Relaxed point defects in V3Pd22In7 (Cmmm)

Each is one defect in a periodic cell, named by the atoms that it adds and removes. Nearby atoms may have rearranged, and its site needn't be the most stable one. Unless it was free, the lattice is the bulk crystal's, which may come from another functional.

One interstitial C atom (CIn28Pd88V12, net moment 2.1 μB), relaxed in r2SCAN with the lattice free:
129
Lattice="0 0 -8.0017 -15.869 0 0 -15.869 15.9704 -16.0034" pbc="T T T"
Pd -17.711 14.069 -22.037
Pd -14.011 14.069 -22.037
Pd -17.864 11.999 -20.003
Pd -13.858 11.999 -20.003
Pd -27.806 13.982 -20.003
Pd -23.795 14.012 -20.003
Pd -19.785 13.982 -20.003
Pd -15.861 14.021 -20.003
In -15.861 11.888 -18.077
In -23.795 12.052 -18.082
Pd -17.879 10.002 -17.981
Pd -13.843 10.002 -17.981
In -27.769 11.997 -17.957
In -19.821 11.997 -17.957
Pd -25.82 13.963 -17.975
Pd -21.771 13.963 -17.975
Pd -17.711 14.069 -17.969
Pd -14.011 14.069 -17.969
C -23.795 7.985 -16.002
V -21.829 7.985 -16.002
Pd -17.873 7.985 -16.002
Pd -13.848 7.985 -16.002
V -9.893 7.985 -16.002
V -23.795 9.937 -16.002
Pd -19.921 9.899 -16.002
Pd -11.801 9.899 -16.002
Pd -15.861 9.973 -16.002
Pd -25.69 11.903 -16.002
Pd -21.901 11.903 -16.002
Pd -17.766 12.045 -16.002
Pd -13.955 12.045 -16.002
Pd -23.795 13.97 -16.002
V -15.861 14.019 -16.002
Pd -27.898 14.086 -16.002
Pd -19.693 14.086 -16.002
Pd -9.824 6.064 -14.018
Pd -6.029 6.064 -14.018
In -15.861 7.985 -14.028
Pd -25.693 9.906 -14.018
Pd -21.898 9.906 -14.018
Pd -17.879 10.002 -14.024
Pd -13.843 10.002 -14.024
In -27.769 11.997 -14.048
In -19.821 11.997 -14.048
Pd -25.82 13.963 -14.03
Pd -21.771 13.963 -14.03
V -23.795 7.985 -13.909
In -19.779 7.985 -13.918
In -11.943 7.985 -13.918
In -15.861 11.888 -13.928
In -23.795 12.052 -13.923
Pd -9.936 3.993 -12.001
Pd -5.917 3.993 -12.001
Pd -19.857 5.969 -12.001
Pd -15.861 6.025 -12.001
Pd -11.865 5.969 -12.001
Pd -7.926 6.031 -12.001
Pd -21.884 7.985 -12.001
Pd -17.83 7.985 -12.001
Pd -13.892 7.985 -12.001
Pd -9.838 7.985 -12.001
Pd -23.795 9.939 -12.001
Pd -15.861 9.945 -12.001
Pd -19.857 10.002 -12.001
Pd -11.865 10.002 -12.001
Pd -25.805 11.977 -12.001
Pd -21.786 11.977 -12.001
In -7.926 3.918 -10.08
In -15.861 4.082 -10.075
V -23.795 7.985 -10.094
In -19.779 7.985 -10.085
In -11.943 7.985 -10.085
Pd -9.951 2.007 -9.973
Pd -5.902 2.007 -9.973
In -11.9 3.973 -9.955
In -3.952 3.973 -9.955
Pd -17.879 5.969 -9.979
Pd -13.843 5.969 -9.979
Pd -9.824 6.064 -9.985
Pd -6.029 6.064 -9.985
In -15.861 7.985 -9.975
Pd -25.693 9.906 -9.985
Pd -21.898 9.906 -9.985
V -14.354 0 -8.001
Pd -9.923 0 -8.001
Pd -5.929 0 -8.001
V -1.498 0 -8.001
Pd -12.029 1.884 -8.001
Pd -3.824 1.884 -8.001
V -15.861 1.951 -8.001
Pd -7.926 2.001 -8.001
Pd -17.766 3.925 -8.001
Pd -13.955 3.925 -8.001
Pd -9.821 4.068 -8.001
Pd -6.032 4.068 -8.001
Pd -15.861 5.997 -8.001
V -7.926 6.033 -8.001
Pd -19.921 6.071 -8.001
Pd -11.801 6.071 -8.001
In -11.888 0 -5.969
In -7.926 0 -6.015
In -3.965 0 -5.969
Pd -17.711 1.901 -6.033
Pd -14.011 1.901 -6.033
Pd -9.951 2.007 -6.028
Pd -5.902 2.007 -6.028
In -11.9 3.973 -6.046
In -3.952 3.973 -6.046
Pd -17.879 5.969 -6.022
Pd -13.843 5.969 -6.022
V -15.861 0 -5.851
In -7.926 3.918 -5.921
In -15.861 4.082 -5.926
Pd -13.955 0 -4
Pd -9.917 0 -4
Pd -5.936 0 -4
Pd -1.897 0 -4
Pd -15.861 1.95 -4
Pd -11.937 1.988 -4
Pd -7.926 1.958 -4
Pd -3.916 1.988 -4
Pd -17.864 3.971 -4
Pd -13.858 3.971 -4
V -15.861 0 -2.149
In -11.888 0 -2.03
In -7.926 0 -1.984
In -3.965 0 -2.03
Pd -17.711 1.901 -1.966
Pd -14.011 1.901 -1.966
